Relaxed crystal structures

Ga5As4P (P63/mmc), relaxed in r2SCAN+rVV10:
{"group": "P6_3/mmc", "cell": {"a": 3.987, "c": 32.388}, "sites": [["Ga", "2c", "1/3", "2/3", 0.25], ["Ga", "4e", 0, 0, 0.0386], ["Ga", "4f", "1/3", "2/3", 0.64], ["As", "4f", "1/3", "2/3", 0.1648], ["As", "4f", "1/3", "2/3", 0.5633], ["P", "2b", 0, 0, 0.25]]}

Ga5As4P (I-4), relaxed in r2SCAN+rVV10:
{"group": "I-4", "cell": {"a": 8.857, "c": 5.603}, "sites": [["P", "2a", 0, 0, 0], ["As", "8g", 0.3998, 0.2018, 0], ["Ga", "2c", 0, 0.5, 0.25], ["Ga", "8g", 0.1956, 0.0976, 0.2424]]}

Ga5As4P (R3m), relaxed in r2SCAN+rVV10:
{"group": "R3m", "cell": {"a": 3.963, "c": 48.516}, "sites": [["P", "3a", 0, 0, 0], ["Ga", "3a", 0, 0, 0.0486], ["As", "3a", 0, 0, 0.2004], ["Ga", "3a", 0, 0, 0.2507], ["As", "3a", 0, 0, 0.399], ["Ga", "3a", 0, 0, 0.4493], ["As", "3a", 0, 0, 0.6011], ["Ga", "3a", 0, 0, 0.6515], ["As", "3a", 0, 0, 0.7997], ["Ga", "3a", 0, 0, 0.85]]}

Ga5As4P (I-4m2), relaxed in r2SCAN+rVV10:
{"group": "I-4m2", "cell": {"a": 3.964, "c": 27.992}, "sites": [["P", "2a", 0, 0, 0], ["As", "4e", 0, 0, 0.1993], ["As", "4e", 0, 0, 0.402], ["Ga", "4f", 0, 0.5, 0.0473], ["Ga", "4f", 0, 0.5, 0.8514], ["Ga", "2c", 0, 0.5, 0.25]]}

Ga5As4P (P-4m2), relaxed in r2SCAN+rVV10:
{"group": "P-4m2", "cell": {"a": 3.963, "c": 112.039}, "sites": [["Ga", "1a", 0, 0, 0], ["P", "2g", 0, 0.5, 0.0118], ["Ga", "2f", 0.5, 0.5, 0.0236], ["P", "2g", 0.5, 0, 0.0354], ["Ga", "2e", 0, 0, 0.0472], ["P", "2g", 0, 0.5, 0.059], ["Ga", "2f", 0.5, 0.5, 0.0708], ["P", "2g", 0.5, 0, 0.0826], ["Ga", "2e", 0, 0, 0.0944], ["As", "2g", 0, 0.5, 0.107], ["Ga", "2f", 0.5, 0.5, 0.1197], ["As", "2g", 0.5, 0, 0.1324], ["Ga", "2e", 0, 0, 0.145], ["As", "2g", 0, 0.5, 0.1577], ["Ga", "2f", 0.5, 0.5, 0.1704], ["As", "2g", 0.5, 0, 0.1831], ["Ga", "2e", 0, 0, 0.1958], ["As", "2g", 0, 0.5, 0.2084], ["Ga", "2f", 0.5, 0.5, 0.2211], ["As", "2g", 0.5, 0, 0.2338], ["Ga", "2e", 0, 0, 0.2465], ["As", "2g", 0, 0.5, 0.2591], ["Ga", "2f", 0.5, 0.5, 0.2718], ["As", "2g", 0.5, 0, 0.2845], ["Ga", "2e", 0, 0, 0.2972], ["As", "2g", 0, 0.5, 0.3098], ["Ga", "2f", 0.5, 0.5, 0.3225], ["As", "2g", 0.5, 0, 0.3352], ["Ga", "2e", 0, 0, 0.3479], ["As", "2g", 0, 0.5, 0.3606], ["Ga", "2f", 0.5, 0.5, 0.3732], ["As", "2g", 0.5, 0, 0.3859], ["Ga", "2e", 0, 0, 0.3986], ["As", "2g", 0, 0.5, 0.4113], ["Ga", "2f", 0.5, 0.5, 0.4239], ["As", "2g", 0.5, 0, 0.4366], ["Ga", "2e", 0, 0, 0.4493], ["As", "2g", 0, 0.5, 0.462], ["Ga", "2f", 0.5, 0.5, 0.4746], ["As", "2g", 0.5, 0, 0.4873], ["Ga", "1d", 0, 0, 0.5]]}

Ga5As4P (P21), relaxed in r2SCAN+rVV10:
{"group": "P2_1", "cell": {"a": 6.837, "b": 6.514, "c": 10.444, "beta": 109.12}, "sites": [["P", "2a", 0.2677, 0.374, 0.2002], ["As", "2a", 0.8663, 0.373, 0.3982], ["As", "2a", 0.4673, 0.3735, 0.5991], ["As", "2a", 0.0648, 0.3733, 0.8029], ["As", "2a", 0.6673, 0.3738, -0.0004], ["Ga", "2a", 0.2689, 0.01, 0.2007], ["Ga", "2a", 0.8677, -0.0023, 0.3987], ["Ga", "2a", 0.4725, -0.0026, 0.6055], ["Ga", "2a", 0.0574, -0.0031, 0.8008], ["Ga", "2a", 0.6668, -0.0027, -0.0058]]}

Ga5As4P (C2221), relaxed in r2SCAN+rVV10:
{"group": "C222_1", "cell": {"a": 28.009, "b": 5.604, "c": 5.601}, "sites": [["P", "4a", 0.85, 0, 0], ["As", "4a", 0.0503, 0, 0], ["As", "4a", 0.2499, 0, 0], ["As", "4a", 0.449, 0, 0], ["As", "4a", 0.6507, 0, 0], ["Ga", "4b", 0, 0.2529, 0.25], ["Ga", "8c", 0.1014, 0.7554, 0.254], ["Ga", "8c", 0.1993, 0.2433, 0.2573]]}
